Relaxed crystal structures

HgTa3S6 (P-62m), no spin, relaxed in r2SCAN:
{"group": "P-62m", "cell": {"a": 5.787, "c": 7.791}, "sites": [["Hg", "1a", 0, 0, 0], ["Ta", "3g", 0.3449, 0, 0.5], ["S", "2e", 0, 0, 0.3121], ["S", "4h", "1/3", "2/3", 0.2976]]}

HgTa3S6 (Cmcm), relaxed in r2SCAN:
{"group": "Cmcm", "cell": {"a": 10.022, "b": 5.795, "c": 15.127}, "sites": [["Hg", "4a", 0, 0, 0], ["Ta", "4c", 0, 0.4886, 0.25], ["Ta", "8g", 0.1735, 0.977, 0.25], ["S", "8f", 0, 0.1432, 0.1524], ["S", "16h", 0.1658, 0.3504, 0.646]]}

HgTa3S6 (P6322), no spin, relaxed in r2SCAN:
{"group": "P6_322", "cell": {"a": 5.767, "c": 18.208}, "sites": [["Hg", "2c", "1/3", "2/3", 0.25], ["Ta", "2a", 0, 0, 0], ["Ta", "4f", "1/3", "2/3", 0.9998], ["S", "12i", 0.3333, -0.0004, 0.0854]]}

Bi2MgHgS5 (C2/m), relaxed in r2SCAN:
{"group": "C2/m", "cell": {"a": 13.464, "b": 3.971, "c": 16.369, "beta": 93.51}, "sites": [["Hg", "2a", 0, 0, 0], ["Hg", "2d", 0, 0.5, 0.5], ["Mg", "4i", 0.7167, 0, 0.0999], ["Bi", "4i", 0.4332, 0, 0.2012], ["Bi", "4i", 0.211, 0, 0.3915], ["S", "4i", 0.3302, 0, 0.0602], ["S", "4i", 0.0846, 0, 0.1325], ["S", "4i", 0.8102, 0, 0.243], ["S", "4i", 0.5654, 0, 0.3647], ["S", "4i", 0.158, 0, 0.5415]]}

BiHgScS4 (C2/m), relaxed in r2SCAN:
{"group": "C2/m", "cell": {"a": 13.943, "b": 3.907, "c": 13.315, "beta": 115}, "sites": [["Hg", "2a", 0, 0, 0], ["Hg", "2d", 0, 0.5, 0.5], ["Bi", "4i", 0.7833, 0, 0.1492], ["Sc", "4i", 0.1583, 0, 0.3818], ["S", "4i", 0.1503, 0, 0.177], ["S", "4i", 0.636, 0, 0.9453], ["S", "4i", 0.5149, 0, 0.3294], ["S", "4i", 0.791, 0, 0.4136]]}

Hg4Cd6S9 (C2), relaxed in r2SCAN:
{"group": "C2", "cell": {"a": 5.808, "b": 5.925, "c": 28.611, "beta": 91.47}, "sites": [["Hg", "4c", 0.2565, 0.25, 0.0526], ["Hg", "4c", 0.3413, 0.1025, 0.4669], ["Cd", "4c", 0.7694, 0.2498, 0.1567], ["Cd", "4c", 0.2826, 0.249, 0.2597], ["Cd", "4c", 0.7925, 0.2584, 0.3628], ["S", "2a", 0, -0.0002, 0], ["S", "4c", 0.513, -0.0003, 0.1053], ["S", "4c", 0.0257, -0.0004, 0.2082], ["S", "4c", 0.5409, 0.0008, 0.3113], ["S", "4c", 0.0244, -0.0174, 0.4146]]}

Sr7Hg3S10 (Pm), relaxed in r2SCAN:
{"group": "Pm", "cell": {"a": 7.422, "b": 4.263, "c": 17.101, "beta": 87.7}, "sites": [["Hg", "1a", 0.0228, 0, 0.2795], ["Hg", "1a", 0.8152, 0, 0.8762], ["Hg", "1b", 0.3154, 0.5, 0.8752], ["Sr", "1a", 0.3286, 0, 0.0758], ["Sr", "1b", 0.8325, 0.5, 0.0768], ["Sr", "1b", 0.501, 0.5, 0.2718], ["Sr", "1a", 0.6637, 0, 0.4702], ["Sr", "1b", 0.1571, 0.5, 0.471], ["Sr", "1a", 0.3052, 0, 0.6743], ["Sr", "1b", 0.8037, 0.5, 0.6758], ["S", "1a", 0.0126, 0, 0.9793], ["S", "1b", 0.5062, 0.5, 0.9808], ["S", "1a", 0.6491, 0, 0.1699], ["S", "1b", 0.1467, 0.5, 0.1848], ["S", "1a", 0.3327, 0, 0.3739], ["S", "1b", 0.8435, 0.5, 0.3648], ["S", "1a", -0.0179, 0, 0.573], ["S", "1b", 0.4867, 0.5, 0.5714], ["S", "1a", 0.6232, 0, 0.771], ["S", "1b", 0.1254, 0.5, 0.7692]]}

Sr4HgS5 (C2/m), no spin, relaxed in r2SCAN:
{"group": "C2/m", "cell": {"a": 7.436, "b": 4.317, "c": 17.252, "beta": 88.6}, "sites": [["Hg", "2a", 0, 0, 0], ["Sr", "4i", 0.5199, 0, 0.198], ["Sr", "4i", 0.1722, 0, 0.3994], ["S", "4i", 0.1949, 0, 0.1043], ["S", "4i", 0.844, 0, 0.2989], ["S", "2d", 0.5, 0, 0.5]]}

Ca3Pb4Hg3S10 (Pm), relaxed in r2SCAN:
{"group": "Pm", "cell": {"a": 7.214, "b": 4.116, "c": 16.801, "beta": 86.74}, "sites": [["Hg", "1a", 0.9681, 0, 0.3015], ["Hg", "1a", 0.7644, 0, 0.8929], ["Hg", "1b", 0.2602, 0.5, 0.8954], ["Pb", "1a", 0.3169, 0, 0.0968], ["Pb", "1b", 0.8198, 0.5, 0.0986], ["Ca", "1b", 0.4526, 0.5, 0.2965], ["Ca", "1a", 0.6051, 0, 0.4889], ["Ca", "1b", 0.1018, 0.5, 0.4866], ["Pb", "1a", 0.2115, 0, 0.6902], ["Pb", "1b", 0.7104, 0.5, 0.6913], ["S", "1a", -0.0177, 0, -0.007], ["S", "1b", 0.4781, 0.5, -0.0027], ["S", "1a", 0.6031, 0, 0.1972], ["S", "1b", 0.1053, 0.5, 0.2114], ["S", "1a", 0.2887, 0, 0.3957], ["S", "1b", 0.7825, 0.5, 0.389], ["S", "1a", 0.925, 0, 0.5816], ["S", "1b", 0.4271, 0.5, 0.5823], ["S", "1a", 0.5439, 0, 0.7931], ["S", "1b", 0.0471, 0.5, 0.7922]]}

Li2Hg3Cd6S9 (P1), relaxed in r2SCAN:
{"group": "P1", "cell": {"a": 4.118, "b": 4.166, "c": 28.4, "alpha": 91.78, "beta": 89.96, "gamma": 91.17}, "sites": [["Hg", "1a", 0.4732, 0.1112, 0.3621], ["Hg", "1a", 0.2803, 0.4884, 0.8807], ["Hg", "1a", 0.5999, 0.8282, 0.9441], ["Li", "1a", 0.4546, 0.1948, 0.7727], ["Li", "1a", 0.9659, 0.6853, 0.782], ["Cd", "1a", 0.9664, 0.5576, 0.0489], ["Cd", "1a", 0.4733, 0.0662, 0.153], ["Cd", "1a", 0.9727, 0.5893, 0.2571], ["Cd", "1a", 0.9731, 0.6339, 0.4672], ["Cd", "1a", 0.4734, 0.1559, 0.5713], ["Cd", "1a", 0.9717, 0.6785, 0.6752], ["S", "1a", 0.022, 0.0456, -0.0032], ["S", "1a", 0.4694, 0.5554, 0.1013], ["S", "1a", 0.973, 0.0784, 0.2054], ["S", "1a", 0.4727, 0.6001, 0.3093], ["S", "1a", 0.9731, 0.123, 0.4158], ["S", "1a", 0.4731, 0.645, 0.5197], ["S", "1a", 0.9734, 0.1674, 0.6237], ["S", "1a", 0.4724, 0.6876, 0.7303], ["S", "1a", 0.9591, 0.1933, 0.8228]]}
